Relaxed structures: KLi2LuSb2

Films of KLi2LuSb2 with (11-20) faces were cut to different thicknesses. Each has the bulk's composition, and bare surfaces. Indices refer to the conventional cell of the ordered crystal (P-3m1). The in-plane lattice was held at the bulk's, and all atoms relaxed.

The (11-20) surface of KLi2LuSb2 (P-3m1), 4.6 Å film, relaxed in HSE06:
12
Lattice="8.6747 0 0 0 8.0185 0 0 0 15.309" pbc="T T F"
Li 5.453 1.014 5.67
Li 3.222 7.004 5.67
Sb 2.682 1.632 6.33
Sb 5.992 6.386 6.33
Lu 4.337 4.009 7.081
K 0 4.009 7.164
K 0 0 8.145
Lu 4.337 0 8.228
Sb 5.992 2.377 8.979
Sb 2.682 5.641 8.979
Li 3.222 2.995 9.639
Li 5.453 5.024 9.639

The (11-20) surface of KLi2LuSb2 (P-3m1), 4.6 Å film, relaxed in PBEsol:
12
Lattice="8.4325 0 0 0 7.9983 0 0 0 15.309" pbc="T T F"
Li 5.441 1.083 5.895
Li 2.992 6.915 5.895
Sb 2.552 1.618 6.458
Sb 5.881 6.38 6.458
K 0 3.999 7.021
Lu 4.216 3.999 7.026
K 0 0 8.288
Lu 4.216 0 8.283
Sb 5.881 2.381 8.851
Sb 2.552 5.617 8.851
Li 2.992 2.916 9.414
Li 5.441 5.082 9.414

The (11-20) surface of KLi2LuSb2 (P-3m1), 4.6 Å film, relaxed in r2SCAN:
12
Lattice="8.6341 0 0 0 8.0225 0 0 0 15.309" pbc="T T F"
Li 5.44 1.016 5.618
Li 3.194 7.007 5.618
Sb 2.677 1.646 6.313
Sb 5.957 6.377 6.313
Lu 4.317 4.011 7.117
K 0 4.011 7.154
K 0 0 8.155
Lu 4.317 0 8.192
Sb 5.957 2.366 8.996
Sb 2.677 5.657 8.996
Li 3.194 2.995 9.691
Li 5.44 5.027 9.691

The (11-20) surface of KLi2LuSb2 (P-3m1), 6.9 Å film, relaxed in HSE06:
18
Lattice="8.6747 0 0 0 8.0185 0 0 0 17.6181" pbc="T T F"
Li 5.481 1.011 6.093
K 0 4.009 6.141
Li 3.194 7.008 6.093
Sb 2.778 1.596 6.428
Sb 5.897 6.422 6.428
Lu 4.337 4.009 7.078
K 0 0 8.809
Lu 4.337 0 8.809
Sb 6.345 2.53 8.809
Li 1.969 2.7 8.809
Li 6.706 5.319 8.809
Sb 2.33 5.489 8.809
Lu 4.337 4.009 10.54
Sb 2.778 1.596 11.19
Sb 5.897 6.422 11.19
Li 5.481 1.011 11.525
K 0 4.009 11.477
Li 3.194 7.008 11.525

The (11-20) surface of KLi2LuSb2 (P-3m1), 6.9 Å film, relaxed in PBEsol:
18
Lattice="8.4325 0 0 0 7.9983 0 0 0 17.6181" pbc="T T F"
Li 5.394 1.034 6.148
K 0 3.999 6.081
Li 3.039 6.965 6.148
Sb 2.692 1.591 6.48
Sb 5.741 6.407 6.48
Lu 4.216 3.999 7.12
K 0 0 8.809
Lu 4.216 0 8.809
Sb 6.213 2.515 8.809
Li 1.784 2.726 8.809
Li 6.649 5.273 8.809
Sb 2.22 5.483 8.809
Lu 4.216 3.999 10.498
Sb 2.692 1.591 11.138
Sb 5.741 6.407 11.138
Li 5.394 1.034 11.47
K 0 3.999 11.537
Li 3.039 6.965 11.47

The (11-20) surface of KLi2LuSb2 (P-3m1), 6.9 Å film, relaxed in r2SCAN:
18
Lattice="8.6341 0 0 0 8.0225 0 0 0 17.6181" pbc="T T F"
Li 5.471 1.013 6.09
K 0 4.011 6.1
Li 3.164 7.01 6.09
Sb 2.763 1.604 6.441
Sb 5.871 6.418 6.441
Lu 4.317 4.011 7.096
K 0 0 8.809
Lu 4.317 0 8.809
Sb 6.319 2.528 8.809
Li 1.913 2.715 8.809
Li 6.721 5.308 8.809
Sb 2.315 5.495 8.809
Lu 4.317 4.011 10.522
Sb 2.763 1.604 11.177
Sb 5.871 6.418 11.177
Li 5.471 1.013 11.528
K 0 4.011 11.518
Li 3.164 7.01 11.528

The (11-20) surface of KLi2LuSb2 (P-3m1), 9.2 Å film, relaxed in HSE06:
24
Lattice="8.6747 0 0 0 8.0185 0 0 0 19.9271" pbc="T T F"
K 0 4.009 6.123
Li 5.449 1.032 6.188
Li 3.226 6.986 6.188
Sb 2.762 1.59 6.519
Sb 5.913 6.428 6.519
Lu 4.337 4.009 7.187
K 0 0 8.139
Sb 6.291 2.536 8.797
Sb 2.383 5.482 8.797
Lu 4.337 0 8.903
Li 1.88 2.778 8.853
Li 6.795 5.24 8.853
Lu 4.337 4.009 11.024
Li 6.795 1.231 11.074
Sb 2.383 1.473 11.13
Sb 6.291 6.545 11.13
Li 1.88 6.787 11.074
K 0 4.009 11.788
Lu 4.337 0 12.74
Sb 5.913 2.419 13.408
Sb 2.762 5.6 13.408
Li 3.226 2.977 13.739
Li 5.449 5.042 13.739
K 0 0 13.804

The (11-20) surface of KLi2LuSb2 (P-3m1), 9.2 Å film, relaxed in PBEsol:
24
Lattice="8.4325 0 0 0 7.9983 0 0 0 19.9271" pbc="T T F"
K 0 3.999 6.069
Li 5.347 1.05 6.243
Li 3.085 6.949 6.243
Sb 2.677 1.592 6.581
Sb 5.756 6.406 6.581
Lu 4.216 3.999 7.251
K 0 0 8.128
Sb 6.153 2.523 8.827
Sb 2.279 5.476 8.827
Lu 4.216 0 8.927
Li 1.667 2.802 8.86
Li 6.766 5.197 8.86
Lu 4.216 3.999 11
Li 6.766 1.198 11.067
Sb 2.279 1.476 11.101
Sb 6.153 6.522 11.101
Li 1.667 6.801 11.067
K 0 3.999 11.799
Lu 4.216 0 12.676
Sb 5.756 2.407 13.346
Sb 2.677 5.591 13.346
Li 3.085 2.95 13.684
Li 5.347 5.049 13.684
K 0 0 13.858

The (11-20) surface of KLi2LuSb2 (P-3m1), 9.2 Å film, relaxed in r2SCAN:
24
Lattice="8.6341 0 0 0 8.0225 0 0 0 19.9271" pbc="T T F"
K 0 4.011 6.086
Li 5.436 1.034 6.17
Li 3.198 6.989 6.17
Sb 2.749 1.601 6.52
Sb 5.885 6.422 6.52
Lu 4.317 4.011 7.207
K 0 0 8.138
Sb 6.262 2.537 8.807
Sb 2.372 5.486 8.807
Lu 4.317 0 8.889
Li 1.832 2.789 8.85
Li 6.802 5.234 8.85
Lu 4.317 4.011 11.038
Li 6.802 1.223 11.077
Sb 2.372 1.474 11.12
Sb 6.262 6.548 11.12
Li 1.832 6.8 11.077
K 0 4.011 11.789
Lu 4.317 0 12.72
Sb 5.885 2.411 13.407
Sb 2.749 5.612 13.407
K 0 0 13.841
Li 3.198 2.978 13.757
Li 5.436 5.045 13.757

The (11-20) surface of KLi2LuSb2 (P-3m1), 11.5 Å film, relaxed in HSE06:
30
Lattice="8.6747 0 0 0 8.0185 0 0 0 22.2362" pbc="T T F"
Li 5.438 1.017 6.162
K 0 4.009 6.2
Li 3.237 7.002 6.162
Sb 2.77 1.593 6.455
Sb 5.905 6.425 6.455
Lu 4.337 4.009 7.141
K 0 0 8.151
Sb 6.262 2.57 8.831
Li 2.097 2.688 8.84
Li 6.578 5.331 8.84
Sb 2.413 5.448 8.831
Lu 4.337 0 8.932
Li 6.657 1.209 11.118
Sb 2.597 1.394 11.118
K 0 4.009 11.118
Lu 4.337 4.009 11.118
Sb 6.078 6.624 11.118
Li 2.018 6.809 11.118
Lu 4.337 0 13.304
Sb 6.262 2.57 13.405
Li 2.097 2.688 13.396
Li 6.578 5.331 13.396
Sb 2.413 5.448 13.405
K 0 0 14.086
Lu 4.337 4.009 15.095
Sb 2.77 1.593 15.781
Sb 5.905 6.425 15.781
K 0 4.009 16.036
Li 5.438 1.017 16.075
Li 3.237 7.002 16.075

The (11-20) surface of KLi2LuSb2 (P-3m1), 11.5 Å film, relaxed in PBEsol:
30
Lattice="8.4325 0 0 0 7.9983 0 0 0 22.2362" pbc="T T F"
Li 5.342 1.036 6.212
K 0 3.999 6.203
Li 3.091 6.963 6.212
Sb 2.684 1.588 6.503
Sb 5.748 6.411 6.503
Lu 4.216 3.999 7.179
K 0 0 8.186
Lu 4.216 0 8.95
Sb 6.099 2.561 8.861
Li 1.978 2.69 8.861
Li 6.455 5.309 8.861
Sb 2.334 5.437 8.861
Li 6.56 1.188 11.118
Sb 2.521 1.39 11.118
K 0 3.999 11.118
Lu 4.216 3.999 11.118
Sb 5.911 6.608 11.118
Li 1.872 6.811 11.118
Lu 4.216 0 13.286
Sb 6.099 2.561 13.375
Li 1.978 2.69 13.376
Li 6.455 5.309 13.376
Sb 2.334 5.437 13.375
K 0 0 14.05
Lu 4.216 3.999 15.057
Sb 2.684 1.588 15.733
Sb 5.748 6.411 15.733
Li 5.342 1.036 16.024
K 0 3.999 16.033
Li 3.091 6.963 16.024

The (11-20) surface of KLi2LuSb2 (P-3m1), 11.5 Å film, relaxed in r2SCAN:
30
Lattice="8.6341 0 0 0 8.0225 0 0 0 22.2362" pbc="T T F"
Li 5.424 1.018 6.149
Li 3.21 7.004 6.149
K 0 4.011 6.171
Sb 2.755 1.602 6.457
Sb 5.879 6.421 6.457
Lu 4.317 4.011 7.154
K 0 0 8.154
Sb 6.231 2.572 8.837
Li 2.063 2.692 8.84
Li 6.571 5.331 8.84
Sb 2.403 5.451 8.837
Lu 4.317 0 8.93
Li 6.66 1.203 11.118
Sb 2.585 1.394 11.118
K 0 4.011 11.118
Lu 4.317 4.011 11.118
Sb 6.049 6.628 11.118
Li 1.974 6.82 11.118
Lu 4.317 0 13.306
Sb 6.231 2.572 13.399
Li 2.063 2.692 13.396
Li 6.571 5.331 13.396
Sb 2.403 5.451 13.399
K 0 0 14.082
Lu 4.317 4.011 15.082
Sb 2.755 1.602 15.779
Sb 5.879 6.421 15.779
Li 5.424 1.018 16.088
K 0 4.011 16.066
Li 3.21 7.004 16.088
